Relaxed structures from a DFT study of an O vacancy holding one H in amorphous In-Ga oxide (In:Ga = 1:2)

They can include metastable forms and reference structures, such as a clean host or a free molecule. Learned potentials proposed many of the starting structures, and made any amorphous part.

A periodic cell (Ga48HIn24O107, charge +1), relaxed in r2SCAN:
180
Lattice="13.1128 0 0 0 13.1128 0 0 0 13.1128" pbc="T T T"
O 7.74 11.753 0.041
O 12.434 12.564 0.023
Ga 6.149 8.619 0.113
Ga 1.961 6.954 0.342
O 2.009 11.045 0.333
In 7.032 5.064 0.404
O 11.311 7.172 0.422
In 11.706 10.64 0.376
O 8.053 3.184 0.611
In 12.815 3.934 0.576
O 10.728 4.232 0.589
Ga 1.095 12.671 0.645
O 3.349 5.805 0.661
In 9.336 7.766 0.742
O 2.997 2.739 0.944
O 7.713 8.992 1.018
O 5.833 0.708 1.11
In 11.238 0.932 1.103
O 4.672 8.827 1.162
In 3.967 10.987 1.329
H 1.304 7.815 1.523
O 10.196 9.714 1.513
Ga 4.169 1.449 1.584
O 12.924 2.081 1.611
Ga 9.341 3.749 1.826
In 8.466 10.97 1.823
O 3.343 12.979 1.997
In 3.873 4.35 2.107
Ga 11.876 6.766 2.102
O 8.261 5.258 2.171
O 12.939 5.313 2.162
O 5.527 5.833 2.291
O 12.681 10.287 2.394
O 10.794 12.453 2.395
O 10.111 2.235 2.462
O 5.809 11.278 2.509
O 0.63 12.841 2.492
Ga 4.732 7.598 2.59
O 8.232 12.94 2.565
Ga 6.442 13.065 2.719
O 10.196 7.369 2.816
O 4.713 2.607 2.963
In 1.372 9.019 3.045
O 2.816 10.427 3.01
Ga 11.144 9.269 3.112
Ga 0.168 1.523 3.377
O 3.089 7.398 3.388
O 12.586 7.965 3.398
Ga 12.268 11.841 3.457
O 2.374 4.146 3.583
Ga 0.641 4.676 3.642
Ga 6.853 5.343 3.582
O 5.883 8.436 3.789
O 8.111 10.151 3.772
In 2.322 12.384 3.761
In 9.752 0.722 3.874
Ga 6.252 10.226 3.971
O 12.758 3.199 4.112
O 7.09 3.583 4.086
O 1.804 1.332 4.331
O 12.01 0.485 4.417
O 5.984 0.553 4.403
Ga 9.588 6.593 4.423
O 10.836 10.537 4.431
Ga 5.725 2.395 4.607
O 10.011 4.81 4.626
O 7.785 6.619 4.564
Ga 2.621 2.848 4.929
O 0.432 5.839 4.965
O 5.402 5.838 5.035
Ga 9.118 10.989 5.036
O 0.369 11.458 4.961
Ga 11.312 3.563 5.185
Ga 3.052 7.429 5.244
O 1.538 8.585 5.247
O 8.662 12.734 5.287
O 10.049 2.24 5.436
Ga 6.252 7.476 5.422
O 4.31 3.186 5.595
In 12.686 7.575 5.606
O 10.533 7.686 5.585
O 6.062 11.043 5.608
O 2.915 11.754 5.583
In 8.428 3.457 5.703
O 4.534 8.281 6
Ga 6.962 0.079 6.183
O 6.836 2.043 6.307
Ga 4.345 4.971 6.279
O 2.753 5.922 6.266
In 12.751 12.865 6.32
Ga 4.486 11.525 6.427
O 1.721 3.447 6.454
In 1.517 10.282 6.464
Ga 0.918 5.125 6.64
O 12.164 4.211 6.653
O 9.127 10.243 6.755
O 7.249 7.921 6.944
Ga 10.552 9 6.965
O 12.385 9.095 7.037
O 7.678 4.682 7.141
O 5.078 13.069 7.194
O -0.001 6.516 7.488
O 10.971 12.804 7.504
O 13.061 1.337 7.602
O 3.515 10.362 7.604
Ga 4.621 8.814 7.756
O 7.789 12.505 7.767
Ga 7.662 9.5 7.873
O 0.935 11.637 7.947
Ga 1.315 2.492 8.003
O 4.963 4.76 7.961
In 8.47 6.351 7.983
In 6.365 3.231 8.165
O 9.632 8.044 8.292
Ga 9.506 11.806 8.313
Ga 11.779 4.303 8.418
O 5.958 9.909 8.417
Ga 4.135 0.667 8.629
O 1.606 8.973 8.58
Ga 11.582 0.986 8.708
O 2.728 1.742 8.743
O 10.046 5.011 8.707
O 4.35 7.312 8.682
Ga 0.14 7.862 8.73
O 8.163 2.332 8.779
O 10.877 10.495 8.843
O 0.501 4 8.867
O 11.083 2.67 9.117
Ga 2.446 10.719 9.22
O 5.571 1.588 9.368
Ga 9.411 3.407 9.422
O 8.506 10.231 9.383
In 7.425 0.499 9.519
Ga 5.377 5.835 9.489
In 12.663 11.215 9.463
O 7.164 6.636 9.649
Ga 10.153 9.019 9.815
O 3.667 12.321 9.818
O 9.422 12.964 9.876
O 11.907 8.331 9.979
O 0.994 6.765 10.149
O 12.102 -0.001 10.2
O 6.082 4.112 10.191
In 2.908 7.697 10.175
O 3.57 9.692 10.335
In 5.348 10.623 10.352
O 1.197 10.912 10.643
In 0.868 4.708 10.823
O 6.701 12.098 10.796
O 4.301 6.299 10.947
O 11.731 5.346 11.078
Ga 5.552 2.657 11.191
O 9.254 3.56 11.237
O 2.825 3.968 11.318
Ga 7.704 7.284 11.269
Ga 10.626 12.849 11.295
O 9.184 8.505 11.379
O 6.527 9.287 11.535
In 8.28 10.608 11.489
Ga 3.468 12.96 11.588
O 7.035 1.436 11.687
In 12.474 7.292 11.725
O 4.147 1.581 11.758
O 10.359 11.104 11.859
Ga 10.242 4.933 12.04
O 0.543 3.009 12.081
Ga 4.037 5.039 12.188
O 2.352 8.242 12.21
Ga 1.468 9.865 12.154
Ga 8.606 2.192 12.327
Ga 2.358 2.421 12.321
O 1.968 0.525 12.434
O 8.829 6.088 12.445
O 10.039 1.033 12.503
O 12.894 9.241 12.55
O 4.68 11.856 12.523
O 6.46 6.891 12.64
Ga 6.365 12.883 12.624
O 5.381 3.952 12.831
O 0.668 5.844 12.753

A periodic cell (Ga48HIn24O107, charge +1), relaxed in HSE06:
180
Lattice="13.1128 0 0 0 13.1128 0 0 0 13.1128" pbc="T T T"
O 7.714 11.708 0.035
O 12.418 12.553 0.037
Ga 6.158 8.616 0.114
Ga 1.971 6.955 0.331
O 2.015 11.056 0.321
In 7.023 5.068 0.392
O 11.315 7.199 0.429
In 11.695 10.63 0.371
O 8.049 3.201 0.579
In 12.791 3.944 0.58
O 10.716 4.246 0.602
Ga 1.076 12.662 0.63
O 3.342 5.792 0.653
In 9.342 7.747 0.77
O 3.024 2.735 0.945
O 7.723 8.959 1.025
O 5.855 0.705 1.115
In 11.226 0.935 1.102
O 4.691 8.835 1.17
In 3.966 11.001 1.335
H 1.313 7.818 1.525
O 10.195 9.72 1.527
Ga 4.199 1.455 1.592
O 12.884 2.096 1.62
Ga 9.319 3.744 1.812
In 8.439 10.935 1.815
O 3.399 12.986 2.034
In 3.863 4.353 2.106
Ga 11.891 6.786 2.102
O 8.232 5.246 2.159
O 12.932 5.321 2.159
O 5.503 5.84 2.304
O 10.066 2.222 2.443
O 12.682 10.306 2.393
O 10.814 12.489 2.415
O 5.806 11.272 2.518
O 0.649 12.859 2.483
Ga 4.736 7.609 2.598
O 8.238 12.893 2.564
Ga 6.454 13.051 2.72
O 10.207 7.355 2.812
O 4.731 2.63 2.954
In 1.377 9.024 3.043
O 2.785 10.45 2.989
Ga 11.157 9.294 3.113
Ga 0.166 1.54 3.373
O 3.091 7.433 3.395
O 12.591 7.99 3.394
Ga 12.287 11.865 3.447
O 2.364 4.153 3.574
Ga 0.635 4.689 3.636
Ga 6.842 5.351 3.58
In 2.333 12.411 3.75
O 5.877 8.441 3.806
O 8.11 10.154 3.777
In 9.747 0.717 3.859
Ga 6.256 10.226 3.978
O 12.752 3.217 4.107
O 7.084 3.599 4.102
O 1.805 1.353 4.316
O 12.023 0.505 4.417
O 6.017 0.571 4.397
Ga 9.589 6.589 4.415
O 10.836 10.548 4.429
O 7.788 6.626 4.547
Ga 5.725 2.404 4.603
O 10.001 4.812 4.638
Ga 2.61 2.864 4.929
O 5.419 5.839 5.041
O 0.426 5.857 4.953
Ga 9.122 10.993 5.034
O 0.364 11.49 4.974
Ga 11.304 3.568 5.179
Ga 3.053 7.444 5.247
O 1.541 8.609 5.254
O 8.67 12.737 5.279
O 10.038 2.248 5.41
Ga 6.26 7.474 5.427
O 4.302 3.195 5.578
In 12.701 7.593 5.614
O 10.551 7.676 5.562
O 6.058 11.042 5.606
O 2.936 11.761 5.555
In 8.424 3.46 5.696
O 4.537 8.265 6.013
Ga 6.978 0.098 6.185
O 2.76 5.918 6.238
O 6.837 2.054 6.314
Ga 4.353 4.974 6.271
In 12.715 12.882 6.307
In 1.542 10.327 6.429
Ga 4.494 11.53 6.424
O 1.708 3.455 6.456
O 12.162 4.215 6.645
Ga 0.919 5.135 6.616
O 9.138 10.233 6.75
O 7.264 7.911 6.945
Ga 10.536 8.966 6.939
O 12.359 9.083 7.049
O 7.729 4.659 7.17
O 5.08 13.066 7.197
O 0.036 6.524 7.474
O 10.982 12.779 7.529
O 13.069 1.313 7.614
O 3.508 10.359 7.585
Ga 4.608 8.811 7.762
O 7.805 12.519 7.762
O 4.997 4.769 7.939
Ga 7.659 9.497 7.86
Ga 1.309 2.492 8.004
In 8.469 6.34 8.009
O 0.956 11.605 7.957
In 6.372 3.228 8.172
O 9.631 8.032 8.284
Ga 9.505 11.784 8.34
Ga 11.775 4.273 8.406
O 5.955 9.896 8.412
Ga 4.137 0.659 8.634
O 1.617 8.945 8.618
Ga 11.589 0.972 8.717
O 2.737 1.74 8.697
O 10.062 5.006 8.727
O 4.347 7.312 8.691
Ga 0.151 7.842 8.744
O 8.146 2.33 8.821
O 0.475 3.968 8.896
O 10.887 10.501 8.915
O 11.06 2.649 9.083
Ga 2.439 10.697 9.214
O 5.576 1.578 9.363
Ga 9.409 3.406 9.422
O 8.502 10.237 9.357
In 7.418 0.486 9.514
Ga 5.369 5.83 9.487
In 12.678 11.233 9.458
O 7.165 6.62 9.661
Ga 10.17 8.993 9.804
O 3.661 12.323 9.823
O 9.406 12.947 9.892
O 11.901 8.271 9.979
O 6.054 4.1 10.179
O 1.003 6.74 10.16
In 2.903 7.695 10.174
O 12.089 13.106 10.213
O 3.589 9.685 10.311
In 5.357 10.61 10.343
O 1.196 10.9 10.64
In 0.856 4.701 10.836
O 6.693 12.087 10.789
O 4.285 6.287 10.938
O 11.735 5.338 11.125
Ga 5.551 2.643 11.183
O 9.265 3.556 11.236
O 2.806 3.965 11.328
Ga 7.707 7.292 11.27
O 9.175 8.513 11.348
Ga 10.612 12.844 11.304
O 6.533 9.289 11.539
In 8.282 10.606 11.466
Ga 3.469 12.963 11.589
O 7.03 1.422 11.69
O 4.136 1.587 11.743
In 12.476 7.281 11.736
O 10.331 11.119 11.899
Ga 10.231 4.932 12.05
O 0.545 3.023 12.113
Ga 4.03 5.028 12.179
O 2.347 8.251 12.204
Ga 1.459 9.868 12.156
Ga 8.6 2.189 12.313
Ga 2.357 2.423 12.336
O 1.974 0.528 12.449
O 10.036 1.038 12.505
O 8.834 6.104 12.452
O 12.885 9.247 12.541
O 4.675 11.872 12.537
O 6.465 6.892 12.635
Ga 6.365 12.868 12.628
O 5.388 3.961 12.813
O 0.666 5.858 12.762

A periodic cell (Ga48HIn24O107, charge -1), relaxed in r2SCAN:
180
Lattice="13.1128 0 0 0 13.1128 0 0 0 13.1128" pbc="T T T"
O 11.079 6.684 0.005
O 12.465 12.628 0.006
O 7.721 11.75 0.105
Ga 6.199 8.65 0.151
O 1.992 11.059 0.332
In 7.063 5.064 0.386
In 11.751 10.688 0.377
O 10.745 4.025 0.456
O 8.034 3.15 0.642
In 12.844 3.935 0.601
Ga 1.938 7.124 0.582
O 3.331 5.826 0.7
In 9.375 7.746 0.656
Ga 1.12 12.703 0.66
O 3.041 2.753 0.962
O 7.789 9.009 0.999
O 5.829 0.716 1.144
In 11.254 0.959 1.113
H 12.584 8.143 1.134
O 4.72 8.835 1.2
In 3.952 10.979 1.362
O 10.267 9.649 1.464
Ga 4.171 1.452 1.635
O 12.93 2.11 1.679
Ga 9.388 3.723 1.773
Ga 12.024 6.885 1.818
In 8.67 11.056 1.829
O 3.301 12.987 2
O 8.348 5.246 2.147
In 3.84 4.391 2.161
O 12.8 5.28 2.2
O 5.596 5.799 2.279
O 12.707 10.326 2.315
O 10.762 12.414 2.33
O 10.139 2.235 2.49
O 0.6 12.862 2.494
Ga 4.808 7.569 2.598
O 5.767 11.299 2.554
O 8.25 12.991 2.596
O 10.338 7.316 2.689
In 1.507 8.751 2.682
Ga 6.46 13.051 2.737
O 4.712 2.632 2.989
O 2.766 10.372 3
Ga 11.292 9.217 3.066
Ga 0.147 1.525 3.434
Ga 12.257 11.809 3.435
O 3.234 7.256 3.463
O 12.69 8.03 3.549
O 2.291 4.1 3.57
Ga 6.931 5.314 3.558
Ga 0.554 4.667 3.662
O 8.169 10.205 3.737
O 5.964 8.429 3.78
In 2.269 12.317 3.75
In 9.769 0.766 3.919
Ga 6.315 10.225 3.951
O 7.138 3.551 4.072
O 12.736 3.172 4.243
Ga 9.695 6.565 4.316
O 11.963 0.441 4.407
O 6.006 0.553 4.419
O 1.783 1.299 4.377
O 10.88 10.528 4.37
O 7.876 6.618 4.489
Ga 5.741 2.396 4.614
O 10.051 4.803 4.727
Ga 2.586 2.842 4.949
O 0.343 5.755 5.035
O 5.509 5.786 5.047
Ga 9.184 10.987 5.035
O 0.399 11.493 4.953
Ga 3.109 7.426 5.297
O 8.706 12.729 5.306
Ga 11.355 3.608 5.397
Ga 6.331 7.444 5.39
O 1.646 8.566 5.354
O 10.085 2.25 5.531
O 10.572 7.654 5.541
O 4.301 3.173 5.587
In 12.797 7.622 5.604
O 6.126 11.019 5.607
O 2.994 11.758 5.558
In 8.456 3.477 5.714
O 4.63 8.246 6.011
Ga 7.006 0.086 6.203
O 2.776 5.875 6.235
O 6.851 2.048 6.307
Ga 4.372 4.961 6.259
In 12.757 12.862 6.336
In 1.601 10.324 6.403
Ga 4.554 11.507 6.409
O 1.707 3.423 6.486
Ga 0.876 5.087 6.707
O 9.2 10.244 6.759
O 12.142 4.245 6.912
O 7.302 7.896 6.911
Ga 10.537 8.906 6.91
O 7.631 4.689 7.119
O 12.345 9.072 7.117
O 5.126 13.047 7.199
O 0.122 6.582 7.485
O 10.989 12.782 7.538
O 13.029 1.353 7.609
O 3.58 10.344 7.606
Ga 4.696 8.784 7.76
O 7.829 12.529 7.789
Ga 7.77 9.431 7.909
O 0.951 11.666 7.869
Ga 1.306 2.477 8.041
O 4.936 4.743 7.962
In 8.444 6.332 7.996
In 6.364 3.233 8.158
O 9.522 8.124 8.298
O 6.046 9.842 8.44
Ga 9.538 11.797 8.379
Ga 4.172 0.654 8.623
Ga 11.541 1.023 8.718
O 2.709 1.647 8.723
O 9.967 5.045 8.739
O 4.307 7.303 8.678
Ga 0.13 7.917 8.714
O 1.59 9.043 8.697
O 8.168 2.342 8.763
Ga 11.811 4.405 8.765
O 0.596 3.981 8.948
O 10.944 10.551 9.043
O 11.066 2.692 9.196
Ga 2.53 10.702 9.23
O 5.587 1.594 9.361
Ga 9.382 3.43 9.447
O 8.541 10.305 9.404
In 7.452 0.521 9.542
Ga 5.346 5.828 9.483
In 12.761 11.314 9.466
O 7.104 6.689 9.624
Ga 10.183 9.028 9.843
O 3.754 12.308 9.821
O 11.817 8.127 9.919
O 9.471 13.041 9.879
O 1.015 6.768 10.148
O 12.13 0.062 10.216
O 6.103 4.125 10.17
In 2.908 7.715 10.214
In 5.414 10.63 10.338
O 3.643 9.686 10.356
O 1.316 11.056 10.64
O 11.81 5.159 10.804
O 6.742 12.116 10.831
In 0.972 4.729 10.88
O 4.301 6.309 10.956
Ga 5.573 2.694 11.214
O 9.26 3.618 11.25
O 2.906 3.969 11.338
Ga 7.652 7.278 11.267
Ga 10.656 12.887 11.312
O 9.165 8.51 11.374
In 8.299 10.611 11.548
O 6.549 9.301 11.553
Ga 3.498 12.95 11.592
O 7.058 1.461 11.695
O 4.184 1.576 11.75
In 12.568 7.297 11.684
Ga 10.337 5.043 12.028
O 10.318 11.189 11.959
O 0.623 3.028 12.133
Ga 1.461 9.915 12.116
O 2.259 8.261 12.209
Ga 8.644 2.244 12.32
Ga 2.426 2.425 12.341
Ga 4.045 5.097 12.25
O 8.717 6.023 12.337
O 12.806 9.378 12.273
O 2.009 0.537 12.441
O 10.046 1.054 12.522
O 4.697 11.863 12.555
O 6.417 6.915 12.669
Ga 6.378 12.904 12.657
O 5.41 3.972 12.8
O 0.684 5.913 12.817

A periodic cell (Ga48HIn24O107, charge -1), relaxed in HSE06:
180
Lattice="13.1128 0 0 0 13.1128 0 0 0 13.1128" pbc="T T T"
O 11.022 6.753 0.137
Ga 6.15 8.636 0.119
O 7.689 11.686 0.082
O 1.98 11.066 0.317
In 7.007 5.076 0.369
In 11.675 10.652 0.361
O 10.708 4.054 0.542
O 8.006 3.192 0.615
In 12.802 3.994 0.6
Ga 1.945 7.125 0.567
Ga 1.037 12.668 0.59
O 3.317 5.808 0.684
In 9.303 7.68 0.825
O 3.046 2.72 0.963
O 5.872 0.709 1.139
In 11.218 1.006 1.097
O 7.715 8.93 1.053
H 12.585 8.219 1.23
O 4.704 8.836 1.207
In 3.939 10.979 1.368
O 10.203 9.666 1.507
Ga 4.214 1.45 1.623
O 12.888 2.134 1.632
Ga 9.323 3.745 1.798
Ga 12.008 6.923 1.829
In 8.497 10.915 1.831
In 3.858 4.375 2.114
O 8.297 5.297 2.115
O 3.44 12.97 2.076
O 12.792 5.327 2.211
O 5.566 5.821 2.289
O 12.66 10.395 2.278
O 10.804 12.534 2.379
O 0.648 12.893 2.443
O 10.044 2.232 2.478
Ga 4.791 7.586 2.619
O 5.794 11.255 2.554
O 8.239 12.862 2.589
In 1.512 8.742 2.654
Ga 6.456 13.02 2.734
O 10.354 7.356 2.77
O 4.751 2.651 2.956
O 2.722 10.389 2.988
Ga 11.305 9.279 3.08
Ga 0.189 1.554 3.363
Ga 12.279 11.874 3.399
O 2.334 4.135 3.548
O 3.22 7.316 3.498
Ga 0.608 4.727 3.63
Ga 6.916 5.349 3.559
O 12.718 8.15 3.618
In 2.296 12.355 3.723
O 5.944 8.425 3.81
O 8.151 10.149 3.795
In 9.751 0.714 3.859
Ga 6.301 10.212 3.993
O 12.783 3.216 4.133
O 7.146 3.585 4.065
O 1.818 1.336 4.31
O 12.025 0.51 4.391
O 6.057 0.58 4.406
Ga 9.699 6.578 4.362
O 10.883 10.58 4.377
O 7.882 6.633 4.493
Ga 5.763 2.412 4.588
O 10.031 4.789 4.646
Ga 2.614 2.862 4.912
O 0.471 5.849 4.984
Ga 9.184 10.982 5.042
O 0.408 11.547 4.957
O 5.537 5.79 5.055
Ga 11.338 3.562 5.207
Ga 3.12 7.447 5.33
O 8.71 12.726 5.295
O 10.071 2.234 5.439
Ga 6.343 7.447 5.417
O 1.664 8.567 5.477
O 3.028 11.804 5.527
O 4.322 3.184 5.553
O 10.586 7.607 5.612
In 12.81 7.644 5.637
O 6.115 11.037 5.616
In 8.466 3.469 5.686
O 4.653 8.226 6.048
Ga 7.027 0.112 6.204
O 6.874 2.069 6.312
Ga 4.412 4.952 6.256
O 2.823 5.876 6.26
In 1.649 10.395 6.335
In 12.708 12.913 6.276
Ga 4.559 11.525 6.43
O 1.733 3.427 6.458
Ga 0.968 5.121 6.623
O 12.196 4.19 6.678
O 9.21 10.23 6.764
O 7.336 7.88 6.927
Ga 10.538 8.891 6.947
O 7.747 4.66 7.153
O 12.34 9.023 7.173
O 5.139 13.057 7.213
O 0.078 6.487 7.501
O 11.023 12.752 7.54
O 13.084 1.288 7.629
O 3.573 10.336 7.577
Ga 4.68 8.788 7.792
O 7.86 12.571 7.786
O 5.024 4.752 7.938
Ga 7.767 9.427 7.912
O 1.045 11.559 7.946
Ga 1.328 2.474 8.008
In 8.485 6.326 8.017
In 6.42 3.24 8.186
O 9.523 8.115 8.328
Ga 11.828 4.309 8.446
O 6.047 9.842 8.44
Ga 9.54 11.787 8.385
Ga 4.19 0.658 8.644
Ga 11.577 0.976 8.731
O 2.757 1.695 8.678
O 10.09 5.036 8.717
O 4.328 7.294 8.698
Ga 0.132 7.833 8.744
O 8.194 2.374 8.85
O 1.613 8.921 8.783
O 0.524 3.937 8.917
O 11.091 2.67 9.082
O 10.939 10.539 9.056
Ga 2.47 10.65 9.201
O 5.617 1.595 9.363
O 8.535 10.327 9.38
In 7.478 0.527 9.549
Ga 9.462 3.446 9.472
Ga 5.354 5.828 9.489
In 12.757 11.28 9.458
O 7.144 6.639 9.639
O 3.745 12.325 9.833
O 11.827 8.119 9.949
Ga 10.199 9.011 9.858
O 9.497 13.043 9.872
O 12.138 0.026 10.224
O 6.073 4.115 10.185
O 0.996 6.7 10.181
In 2.885 7.697 10.209
O 3.655 9.677 10.287
In 5.391 10.652 10.323
O 1.282 10.995 10.651
O 6.732 12.124 10.815
In 0.866 4.694 10.868
O 4.272 6.281 10.94
O 11.8 5.239 11.071
Ga 5.561 2.672 11.209
O 9.304 3.621 11.266
O 2.82 3.963 11.339
Ga 7.683 7.262 11.272
O 9.133 8.518 11.342
Ga 10.66 12.872 11.328
In 8.278 10.601 11.506
O 6.516 9.34 11.563
Ga 3.487 12.957 11.595
O 7.052 1.456 11.705
O 4.153 1.587 11.738
In 12.508 7.251 11.723
O 10.287 11.171 11.935
Ga 10.299 5.055 12.127
Ga 1.424 9.884 12.135
O 0.578 3.035 12.164
Ga 3.989 5.071 12.22
O 2.281 8.266 12.203
Ga 8.626 2.259 12.315
O 12.784 9.328 12.335
O 1.991 0.532 12.447
Ga 2.382 2.425 12.355
O 8.699 6.032 12.387
O 10.026 1.062 12.508
O 6.401 6.918 12.625
O 4.681 11.882 12.569
Ga 6.379 12.879 12.652
O 5.367 3.977 12.802
O 0.668 5.946 12.877
O 12.383 12.604 13.1

A periodic cell (Ga48HIn24O107, charge +1), relaxed in r2SCAN:
180
Lattice="13.1128 0 0 0 13.1128 0 0 0 13.1128" pbc="T T T"
O 7.715 11.72 0.03
Ga 6.137 8.606 0.058
In 11.595 10.669 0.311
In 7.015 5.057 0.417
O 11.29 7.162 0.431
O 1.908 10.979 0.389
Ga 1.916 7.088 0.518
O 8.044 3.192 0.605
In 12.836 3.983 0.577
O 10.737 4.183 0.564
Ga 1.011 12.654 0.591
O 3.337 5.861 0.736
In 9.306 7.718 0.791
O 2.988 2.705 0.969
O 7.663 8.93 1.046
O 5.833 0.691 1.116
In 11.22 0.989 1.077
O 4.684 8.78 1.163
In 3.973 10.984 1.353
O 10.133 9.708 1.496
Ga 4.171 1.429 1.61
O 12.917 2.112 1.602
Ga 9.35 3.756 1.807
In 8.384 10.922 1.822
In 3.881 4.331 2.098
Ga 11.887 6.803 2.116
O 3.408 12.945 2.064
O 8.303 5.271 2.162
O 12.88 5.305 2.208
In 1.22 9.166 2.172
O 5.622 5.788 2.269
O 12.579 10.379 2.263
O 10.78 12.512 2.359
O 0.62 12.851 2.44
O 10.092 2.246 2.464
Ga 4.914 7.545 2.535
O 5.83 11.235 2.523
O 8.212 12.899 2.569
Ga 6.427 13.045 2.731
O 10.187 7.375 2.83
O 2.732 10.345 2.949
O 4.74 2.608 2.96
H 2.547 7.215 3.009
Ga 11.108 9.287 3.091
Ga 0.176 1.528 3.35
O 12.592 8.066 3.328
Ga 12.232 11.88 3.422
O 3.361 7.066 3.521
O 2.362 4.115 3.563
Ga 6.924 5.31 3.598
Ga 0.63 4.657 3.655
In 2.279 12.32 3.735
O 5.901 8.409 3.818
O 8.122 10.121 3.796
In 9.732 0.723 3.85
Ga 6.268 10.201 4.005
O 12.76 3.184 4.13
O 7.133 3.547 4.083
O 1.797 1.304 4.321
O 5.987 0.543 4.414
O 12.002 0.504 4.387
O 10.844 10.594 4.381
Ga 9.634 6.604 4.458
Ga 5.737 2.388 4.611
O 7.826 6.613 4.576
O 10.018 4.814 4.669
Ga 2.61 2.825 4.922
O 0.474 5.864 4.946
O 0.374 11.5 4.912
Ga 9.13 11.001 5.031
O 5.474 5.782 5.061
Ga 11.314 3.554 5.197
O 1.615 8.537 5.327
O 8.661 12.742 5.286
O 10.057 2.225 5.442
Ga 3.061 7.441 5.398
Ga 6.293 7.431 5.449
In 12.77 7.654 5.531
O 2.954 11.718 5.537
O 4.306 3.161 5.588
O 10.597 7.736 5.556
O 6.077 11.015 5.635
In 8.441 3.442 5.731
O 4.596 8.243 6.034
Ga 6.962 0.083 6.187
O 6.833 2.045 6.318
Ga 4.371 4.934 6.283
O 2.78 5.88 6.315
In 12.753 12.898 6.274
O 1.708 3.443 6.436
In 1.524 10.297 6.373
Ga 4.495 11.508 6.437
Ga 0.913 5.137 6.632
O 12.178 4.215 6.653
O 9.155 10.247 6.745
O 7.288 7.929 6.956
Ga 10.603 9.011 6.973
O 12.436 9.146 7.005
O 7.706 4.681 7.164
O 5.078 13.06 7.193
O -0.001 6.541 7.46
O 10.992 12.786 7.485
O 13.073 1.329 7.592
O 3.513 10.332 7.593
Ga 4.642 8.811 7.784
Ga 7.66 9.537 7.846
O 7.787 12.497 7.763
O 0.984 11.606 7.919
Ga 1.318 2.501 7.995
O 4.978 4.76 7.976
In 8.5 6.359 7.99
In 6.376 3.241 8.188
O 9.706 8.02 8.285
Ga 9.513 11.799 8.298
Ga 11.797 4.309 8.42
O 5.962 9.93 8.42
Ga 4.139 0.675 8.623
Ga 11.58 0.985 8.683
O 2.733 1.752 8.733
O 10.071 5.019 8.728
O 4.361 7.317 8.713
Ga 0.147 7.835 8.745
O 1.619 8.934 8.679
O 8.172 2.331 8.775
O 10.885 10.478 8.818
O 0.51 3.997 8.877
O 11.09 2.669 9.096
Ga 2.423 10.692 9.19
O 5.572 1.595 9.368
Ga 9.423 3.408 9.412
O 8.518 10.23 9.358
In 12.667 11.227 9.397
In 7.426 0.503 9.514
Ga 5.376 5.835 9.516
O 7.18 6.613 9.646
Ga 10.169 9.008 9.814
O 3.676 12.33 9.81
O 9.435 12.982 9.842
O 11.93 8.34 10.009
O 12.107 -0.001 10.17
O 6.084 4.118 10.221
O 0.985 6.728 10.162
In 2.894 7.699 10.195
In 5.316 10.654 10.344
O 3.545 9.715 10.361
O 1.18 10.966 10.629
In 0.881 4.709 10.843
O 6.69 12.114 10.793
O 4.295 6.31 10.971
O 11.765 5.336 11.113
Ga 5.524 2.673 11.211
O 9.252 3.561 11.224
Ga 7.758 7.218 11.263
Ga 10.634 12.867 11.272
O 2.829 3.983 11.363
O 9.168 8.499 11.36
O 6.489 9.326 11.523
In 8.25 10.597 11.457
Ga 3.462 12.963 11.573
O 7.009 1.444 11.695
O 4.122 1.586 11.755
In 12.504 7.29 11.759
O 10.323 11.106 11.785
Ga 10.259 4.915 12.035
O 0.549 3.011 12.094
Ga 1.443 9.874 12.084
Ga 3.994 5.094 12.245
O 2.293 8.244 12.205
Ga 8.585 2.203 12.312
Ga 2.356 2.417 12.342
O 1.967 0.499 12.448
O 8.844 6.066 12.448
O 10.01 1.035 12.481
O 4.651 11.853 12.537
O 6.474 6.878 12.607
O 12.883 9.258 12.606
Ga 6.358 12.878 12.626
O 0.7 5.893 12.834
O 5.336 3.973 12.869
O 12.363 12.594 13.068
